Relaxed surfaces of NbVGa2Zn4 (P4/mmm)

Miller indices refer to the conventional cell with roughly a = 3.8 Å, c = 7.9 Å. A slab's termination, or an adsorbate's site, needn't be the most stable one. Unless it was free, the lattice is the bulk crystal's, which may come from another functional.

A (112) slab (10 Ga, 5 Nb, 5 V and 20 Zn atoms), relaxed in r2SCAN:
40
Lattice="5.4039 0 0 0 9.5403 0 0 0 23.7634" pbc="T T F"
Zn 1.341 3.99 7.218
Zn 4.063 3.99 7.218
Ga 2.702 6.516 7.193
Ga 0 1.669 7.278
Zn 1.359 8.876 7.269
Zn 4.045 8.876 7.269
Nb 0 6.442 7.548
V 2.702 1.661 7.642
Ga 2.702 0.124 9.641
Zn 1.319 2.487 9.616
Zn 4.085 2.487 9.616
Ga 0 4.888 9.615
Nb 2.702 4.905 9.642
V 0 0.146 9.74
Zn 1.37 7.377 9.653
Zn 4.034 7.377 9.653
Zn 1.356 0.979 11.875
Zn 4.048 0.979 11.875
Nb 0 3.419 11.882
Ga 2.702 3.419 11.882
Zn 1.356 5.858 11.889
Zn 4.048 5.858 11.889
Ga 0 8.189 11.882
V 2.702 8.189 11.882
V 0 6.691 14.023
Ga 0 1.949 14.148
Nb 2.702 1.932 14.122
Zn 1.319 4.35 14.147
Zn 4.085 4.35 14.147
Ga 2.702 6.713 14.123
Zn 1.37 9.001 14.11
Zn 4.034 9.001 14.11
V 2.702 5.176 16.121
Nb 0 0.395 16.215
Zn 1.341 2.847 16.545
Zn 4.063 2.847 16.545
Ga 0 5.168 16.486
Zn 1.359 7.501 16.495
Zn 4.045 7.501 16.495
Ga 2.702 0.321 16.571

A (001) slab (4 Ga, 2 Nb, 2 V and 8 Zn atoms), relaxed in r2SCAN with the first 8 atoms held:
16
Lattice="3.8211 0 0 0 3.8211 0 0 0 28.6066" pbc="T T F"
Nb 0 0 11.321
Ga 1.911 1.911 11.321
Zn 1.911 0 13.354
Zn 0 1.911 13.354
V 0 0 15.252
Ga 1.911 1.911 15.252
Zn 1.911 0 17.15
Zn 0 1.911 17.15
Ga 1.911 1.911 7.219
V 0 0 7.505
Zn 1.911 0 9.272
Zn 0 1.911 9.272
Nb 0 0 19.132
Ga 1.911 1.911 19.308
Zn 1.911 0 21.304
Zn 0 1.911 21.304

A (113) slab (24 Ga, 12 Nb, 12 V and 48 Zn atoms), relaxed in r2SCAN:
96
Lattice="5.4039 0 0 0 22.5849 0 0 0 26.0672" pbc="T T F"
Ga 2.702 2.742 7.379
V 0 2.73 7.651
Zn 1.367 5.054 7.7
Zn 4.037 5.054 7.7
Zn 1.315 16.464 7.823
Zn 4.089 16.464 7.823
Ga 0 7.504 8.145
Ga 2.702 18.864 8.054
Nb 0 18.706 8.415
Nb 2.702 7.371 8.492
Zn 1.373 21.101 8.642
Zn 4.031 21.101 8.642
Zn 1.338 9.789 8.683
Zn 4.065 9.789 8.683
Ga 0 0.685 9.114
Ga 2.702 12.033 9.158
V 2.702 0.821 9.302
V 0 12 9.498
Zn 1.324 14.283 9.458
Zn 4.079 14.283 9.458
Zn 1.362 3.097 9.737
Zn 4.042 3.097 9.737
Ga 2.702 5.44 10.22
Nb 0 5.474 10.242
Ga 0 16.736 10.212
Nb 2.702 16.744 10.196
Zn 1.333 7.865 10.739
Zn 4.07 7.865 10.739
Zn 1.375 19.163 10.664
Zn 4.029 19.163 10.664
Ga 2.702 21.45 11.066
Ga 0 10.104 11.171
V 0 21.427 11.159
V 2.702 10.114 11.256
Zn 1.327 1.133 11.543
Zn 4.077 1.133 11.543
Zn 1.38 12.421 11.613
Zn 4.024 12.421 11.613
Ga 2.702 14.782 11.999
Nb 2.702 3.525 12.127
Ga 0 3.559 12.102
Nb 0 14.79 12.063
Zn 1.35 5.925 12.634
Zn 4.054 5.925 12.634
Zn 1.357 17.2 12.565
Zn 4.047 17.2 12.565
Ga 0 19.502 12.993
V 2.702 19.508 12.986
V 0 8.206 13.081
Ga 2.702 8.212 13.074
Zn 1.352 21.79 13.434
Zn 4.052 21.79 13.434
Zn 1.345 10.514 13.502
Zn 4.059 10.514 13.502
Nb 0 1.605 13.94
Ga 2.702 1.57 13.965
Nb 2.702 12.925 14.004
Ga 0 12.933 14.068
Zn 1.375 3.996 14.524
Zn 4.029 3.996 14.524
Zn 1.322 15.293 14.454
Zn 4.082 15.293 14.454
V 0 17.6 14.811
V 2.702 6.288 14.908
Ga 2.702 17.61 14.897
Ga 0 6.265 15.002
Zn 1.369 19.85 15.328
Zn 4.035 19.85 15.328
Zn 1.327 8.552 15.403
Zn 4.077 8.552 15.403
Nb 2.702 22.241 15.825
Ga 0 22.275 15.847
Nb 0 10.97 15.872
Ga 2.702 10.979 15.855
Zn 1.34 2.032 16.33
Zn 4.064 2.032 16.33
Zn 1.377 13.432 16.609
Zn 4.026 13.432 16.609
V 2.702 15.714 16.569
V 0 4.308 16.765
Ga 0 15.682 16.909
Ga 2.702 4.444 16.953
Zn 1.329 6.614 17.425
Zn 4.074 6.614 17.425
Zn 1.363 17.926 17.384
Zn 4.04 17.926 17.384
Nb 0 20.343 17.575
Nb 2.702 9.008 17.652
Ga 2.702 20.21 17.922
Ga 0 8.851 18.013
Zn 1.387 11.25 18.244
Zn 4.017 11.25 18.244
Zn 1.335 0.075 18.367
Zn 4.069 0.075 18.367
V 2.702 2.4 18.417
Ga 0 2.388 18.688

A (111) slab (16 Ga, 8 Nb, 8 V and 32 Zn atoms), relaxed in r2SCAN:
64
Lattice="5.4039 0 0 0 16.6272 0 0 0 25.001" pbc="T T F"
Ga 2.702 16.385 7.249
Nb 0 16.537 7.513
Zn 1.337 14.146 7.938
Zn 4.067 14.146 7.938
Zn 1.28 5.796 8.106
Zn 4.124 5.796 8.106
Ga 2.702 3.658 8.517
Ga 0 11.972 8.553
V 0 3.651 8.87
V 2.702 12.065 8.922
Zn 1.344 9.767 9.135
Zn 4.059 9.767 9.135
Zn 1.397 1.461 9.204
Zn 4.007 1.461 9.204
Ga 2.702 7.522 9.503
Nb 0 7.389 9.936
Ga 0 15.706 9.972
Nb 2.702 15.691 10.009
Zn 1.379 5.051 10.601
Zn 4.025 5.051 10.601
Zn 1.313 13.382 10.613
Zn 4.09 13.382 10.613
V 2.702 2.813 11.231
Ga 2.702 11.134 11.248
Ga 0 2.793 11.25
V 0 11.179 11.322
Zn 1.354 8.914 11.774
Zn 4.05 8.914 11.774
Zn 1.35 0.594 11.859
Zn 4.054 0.594 11.859
Nb 2.702 6.576 12.446
Ga 0 6.577 12.457
Ga 2.702 14.851 12.544
Nb 0 14.852 12.555
Zn 1.352 4.207 13.142
Zn 4.052 4.207 13.142
Zn 1.348 12.514 13.227
Zn 4.055 12.514 13.227
V 2.702 10.249 13.679
V 0 1.988 13.77
Ga 2.702 2.008 13.751
Ga 0 10.294 13.753
Zn 1.388 8.046 14.388
Zn 4.015 8.046 14.388
Zn 1.323 16.377 14.4
Zn 4.081 16.377 14.4
Nb 0 5.737 14.992
Ga 2.702 5.722 15.029
Nb 2.702 14.039 15.065
Ga 0 13.907 15.498
Zn 1.305 3.341 15.797
Zn 4.099 3.341 15.797
Zn 1.357 11.662 15.866
Zn 4.046 11.662 15.866
V 2.702 1.15 16.131
V 0 9.364 16.079
Ga 2.702 9.456 16.448
Ga 0 1.143 16.484
Zn 1.422 15.633 16.895
Zn 3.982 15.633 16.895
Zn 1.365 7.282 17.063
Zn 4.039 7.282 17.063
Nb 2.702 4.892 17.488
Ga 0 5.044 17.752
